Relaxed structures from a DFT study of HMe-amd adsorbed on Ni(111)

They can include metastable forms and reference structures, such as a clean host or a free molecule. Learned potentials proposed many of the starting structures, and made any amorphous part.

A slab (C4H10N2Ni64, net moment 38.6 μB), relaxed in rev-vdW-DF2 with the first 32 atoms held:
80
Lattice="9.8909 0 0 -4.9455 8.5658 0 0 0 25" pbc="T T F"
Ni 0 0 6
Ni 2.473 0 6
Ni 4.946 0 6
Ni 7.418 0 6
Ni -1.236 2.141 6
Ni 1.236 2.141 6
Ni 3.709 2.141 6
Ni 6.182 2.141 6
Ni -2.473 4.283 6
Ni 0 4.283 6
Ni 2.473 4.283 6
Ni 4.946 4.283 6
Ni -3.709 6.424 6
Ni -1.236 6.424 6
Ni 1.236 6.424 6
Ni 3.709 6.424 6
Ni 0 1.428 8.019
Ni 2.473 1.428 8.019
Ni 4.946 1.428 8.019
Ni 7.418 1.428 8.019
Ni -1.236 3.569 8.019
Ni 1.236 3.569 8.019
Ni 3.709 3.569 8.019
Ni 6.182 3.569 8.019
Ni -2.473 5.71 8.019
Ni 0 5.71 8.019
Ni 2.473 5.71 8.019
Ni 4.946 5.71 8.019
Ni -3.709 7.852 8.019
Ni -1.236 7.852 8.019
Ni 1.236 7.852 8.019
Ni 3.709 7.852 8.019
Ni 1.245 0.704 10.029
Ni 3.714 0.706 10.029
Ni 8.661 0.699 10.017
Ni 7.42 2.849 10.031
Ni 0.011 2.854 10.02
Ni 2.482 2.855 10.025
Ni 4.953 2.855 10.039
Ni -1.24 4.986 10.045
Ni 1.241 5.003 10.019
Ni 3.718 4.994 10.019
Ni 6.191 4.984 10.046
Ni 0 7.145 10.028
Ni 2.473 7.144 10.017
Ni 6.184 0.744 10.072
Ni -2.484 7.117 10.062
Ni 4.967 7.116 10.051
Ni 4.955 0.013 12.04
Ni 7.425 0.003 12.026
Ni -1.166 2.091 11.987
Ni 1.258 2.127 12.029
Ni 3.694 2.119 12.012
Ni 0.049 4.278 12.021
Ni 2.46 4.284 12.015
Ni -1.205 6.422 12.02
Ni 1.237 6.435 12.029
Ni 3.668 6.437 11.996
Ni -4.932 8.554 12.016
Ni -2.464 8.552 12.033
Ni -2.361 4.234 12.07
Ni 4.872 4.299 12.072
Ni 6.194 2.192 12.174
Ni 6.174 6.385 12.163
N 6.654 3.458 13.609
C 5.548 4.338 13.888
N 6.047 5.735 14.073
H 8.244 2.351 14.443
H -2.853 5.699 14.353
H 4.26 6.73 14.606
H 4.285 2.826 14.727
C 7.349 2.892 14.783
C 4.565 3.866 14.945
H 3.646 4.465 14.937
H -4.129 7.624 14.934
C 5.293 6.632 14.972
H 6.701 2.192 15.334
H 7.672 3.699 15.469
H 5.005 3.91 15.96
H 5.287 6.258 16.009

A slab (C4H10N2Ni64, net moment 39.3 μB), relaxed in rev-vdW-DF2 with the first 32 atoms held:
80
Lattice="9.8909 0 0 -4.9455 8.5658 0 0 0 25" pbc="T T F"
Ni 0 0 6
Ni 2.473 0 6
Ni 4.946 0 6
Ni 7.418 0 6
Ni -1.236 2.141 6
Ni 1.236 2.141 6
Ni 3.709 2.141 6
Ni 6.182 2.141 6
Ni -2.473 4.283 6
Ni 0 4.283 6
Ni 2.473 4.283 6
Ni 4.946 4.283 6
Ni -3.709 6.424 6
Ni -1.236 6.424 6
Ni 1.236 6.424 6
Ni 3.709 6.424 6
Ni 0 1.428 8.019
Ni 2.473 1.428 8.019
Ni 4.946 1.428 8.019
Ni 7.418 1.428 8.019
Ni -1.236 3.569 8.019
Ni 1.236 3.569 8.019
Ni 3.709 3.569 8.019
Ni 6.182 3.569 8.019
Ni -2.473 5.71 8.019
Ni 0 5.71 8.019
Ni 2.473 5.71 8.019
Ni 4.946 5.71 8.019
Ni -3.709 7.852 8.019
Ni -1.236 7.852 8.019
Ni 1.236 7.852 8.019
Ni 3.709 7.852 8.019
Ni 1.24 0.715 10.019
Ni 3.724 0.701 10.041
Ni 6.176 0.705 10.046
Ni 8.657 0.71 10.025
Ni 0.006 2.858 10.03
Ni 2.472 2.853 10.016
Ni 4.951 2.852 10.023
Ni 7.426 2.851 10.029
Ni -1.228 4.992 10.021
Ni 3.714 4.993 10.018
Ni 6.189 4.995 10.03
Ni -2.463 7.135 10.021
Ni 4.951 7.139 10.023
Ni 1.237 5.019 10.066
Ni 0.019 7.136 10.082
Ni 2.46 7.127 10.053
Ni 0.009 0.002 12.029
Ni 7.45 0.016 12.002
Ni -1.229 2.14 12.034
Ni 1.239 2.137 12.026
Ni 3.705 2.156 12.002
Ni 6.194 2.159 12.019
Ni -0.008 4.268 12.028
Ni 2.487 4.259 12.001
Ni 4.956 4.279 12.023
Ni 7.42 4.277 12.033
Ni -3.706 6.421 12.032
Ni -1.266 6.401 12.005
Ni 3.741 6.418 11.993
Ni -2.494 8.561 12
Ni 4.947 0.032 12.119
Ni 1.245 6.404 12.243
H -0.775 7.607 13.965
N 1.508 6.667 14.169
N -0.092 8.332 14.278
H 2.473 4.836 14.448
H 3.237 1.047 14.541
H 3.553 6.239 14.602
C 2.538 5.864 14.835
C 1.061 7.724 14.787
C 4.201 0.848 15.03
H 4.799 1.767 14.971
H 6.725 0.9 15.774
H 2.393 5.837 15.927
C 1.736 8.381 15.951
H 4.027 0.571 16.083
H 2.76 8.017 16.07
H 1.186 8.222 16.893

A slab (C4H10N2Ni64, net moment 39.2 μB), relaxed in rev-vdW-DF2 with the first 32 atoms held:
80
Lattice="9.8909 0 0 -4.9455 8.5658 0 0 0 25" pbc="T T F"
Ni 0 0 6
Ni 2.473 0 6
Ni 4.946 0 6
Ni 7.418 0 6
Ni -1.236 2.141 6
Ni 1.236 2.141 6
Ni 3.709 2.141 6
Ni 6.182 2.141 6
Ni -2.473 4.283 6
Ni 0 4.283 6
Ni 2.473 4.283 6
Ni 4.946 4.283 6
Ni -3.709 6.424 6
Ni -1.236 6.424 6
Ni 1.236 6.424 6
Ni 3.709 6.424 6
Ni 0 1.428 8.019
Ni 2.473 1.428 8.019
Ni 4.946 1.428 8.019
Ni 7.418 1.428 8.019
Ni -1.236 3.569 8.019
Ni 1.236 3.569 8.019
Ni 3.709 3.569 8.019
Ni 6.182 3.569 8.019
Ni -2.473 5.71 8.019
Ni 0 5.71 8.019
Ni 2.473 5.71 8.019
Ni 4.946 5.71 8.019
Ni -3.709 7.852 8.019
Ni -1.236 7.852 8.019
Ni 1.236 7.852 8.019
Ni 3.709 7.852 8.019
Ni 1.222 0.699 10.047
Ni 3.71 0.714 10.019
Ni 6.196 0.705 10.041
Ni -0.008 2.843 10.035
Ni 2.478 2.849 10.012
Ni 4.961 2.851 10.02
Ni -1.235 4.992 10.025
Ni 1.245 4.987 10.014
Ni 3.722 4.999 10.015
Ni 6.189 4.993 10.03
Ni -2.47 7.134 10.025
Ni 0.004 7.135 10.021
Ni 2.479 7.141 10.029
Ni 8.657 0.71 10.079
Ni 7.449 2.838 10.072
Ni 4.953 7.169 10.07
Ni 3.724 2.138 12.017
Ni 1.296 2.162 11.967
Ni 6.164 2.154 12.011
Ni -2.469 4.287 12.035
Ni 0.007 4.302 12.003
Ni 2.486 4.283 12.012
Ni 4.952 4.276 12.028
Ni -3.69 6.409 12.028
Ni -1.237 6.417 12.033
Ni 1.219 6.389 11.998
Ni 3.724 6.378 11.992
Ni -2.449 8.549 12.015
Ni -0.03 8.556 12.009
Ni 2.404 8.532 12.084
Ni -1.239 2.164 12.175
Ni 4.958 8.539 12.257
N -0.419 1.307 13.753
N 2.717 8.367 14.036
C 9.108 0.017 14.085
H 0.793 2.962 14.244
H 2.528 7.372 14.217
H 7.018 1.692 14.727
C 0.528 1.98 14.663
H 1.454 1.406 14.822
H 5.816 0.381 14.858
C 6.877 0.634 14.983
H -3.927 7.834 15.031
H 4.574 6.739 15.097
C 4.874 7.795 15.16
H 0.03 2.14 15.637
H 7.191 0.447 16.024
H 4.62 8.175 16.168

A slab (C4H10N2Ni64, net moment 38.9 μB), relaxed in rev-vdW-DF2 with the first 32 atoms held:
80
Lattice="9.8909 0 0 -4.9455 8.5658 0 0 0 25" pbc="T T F"
Ni 0 0 6
Ni 2.473 0 6
Ni 4.946 0 6
Ni 7.418 0 6
Ni -1.236 2.141 6
Ni 1.236 2.141 6
Ni 3.709 2.141 6
Ni 6.182 2.141 6
Ni -2.473 4.283 6
Ni 0 4.283 6
Ni 2.473 4.283 6
Ni 4.946 4.283 6
Ni -3.709 6.424 6
Ni -1.236 6.424 6
Ni 1.236 6.424 6
Ni 3.709 6.424 6
Ni 0 1.428 8.019
Ni 2.473 1.428 8.019
Ni 4.946 1.428 8.019
Ni 7.418 1.428 8.019
Ni -1.236 3.569 8.019
Ni 1.236 3.569 8.019
Ni 3.709 3.569 8.019
Ni 6.182 3.569 8.019
Ni -2.473 5.71 8.019
Ni 0 5.71 8.019
Ni 2.473 5.71 8.019
Ni 4.946 5.71 8.019
Ni -3.709 7.852 8.019
Ni -1.236 7.852 8.019
Ni 1.236 7.852 8.019
Ni 3.709 7.852 8.019
Ni 1.241 0.716 10.031
Ni 3.718 0.714 10.022
Ni 6.186 0.72 10.034
Ni 8.653 0.712 10.019
Ni 0.002 2.858 10.026
Ni 2.479 2.857 10.027
Ni 4.959 2.856 10.048
Ni 7.41 2.856 10.045
Ni 1.24 4.992 10.033
Ni 6.187 4.989 10.039
Ni -2.463 7.136 10.02
Ni 0.005 7.131 10.024
Ni 2.475 7.128 10.021
Ni 4.944 7.137 10.018
Ni -1.253 4.98 10.066
Ni 3.735 4.98 10.066
Ni 0.002 0.013 12.022
Ni 2.481 0.012 12.025
Ni -1.214 2.134 11.992
Ni 1.239 2.147 12.033
Ni 3.693 2.136 12.004
Ni 0.003 4.283 12.038
Ni 2.478 4.286 12.032
Ni -1.222 6.441 12.024
Ni 1.24 6.421 12.031
Ni 3.704 6.437 12.021
Ni -3.708 6.492 11.986
Ni 2.479 8.55 12.01
Ni 0.005 8.557 12.016
Ni 6.179 2.092 12.139
Ni -2.473 4.314 12.142
Ni 4.965 4.299 12.142
N 6.192 4.077 13.64
C 6.208 2.704 14.076
H 8.24 2.781 14.234
H 6.233 6.078 14.342
H 4.075 2.633 14.418
H 7.414 0.221 14.486
N 7.42 2.342 14.676
C 6.131 5.06 14.747
H 4.917 1.124 14.845
C 4.995 2.219 14.858
C 7.638 1.02 15.229
H 5.166 4.991 15.276
H 8.692 0.93 15.517
H 6.954 4.874 15.458
H 5.068 2.552 15.911
H 7.008 0.857 16.115
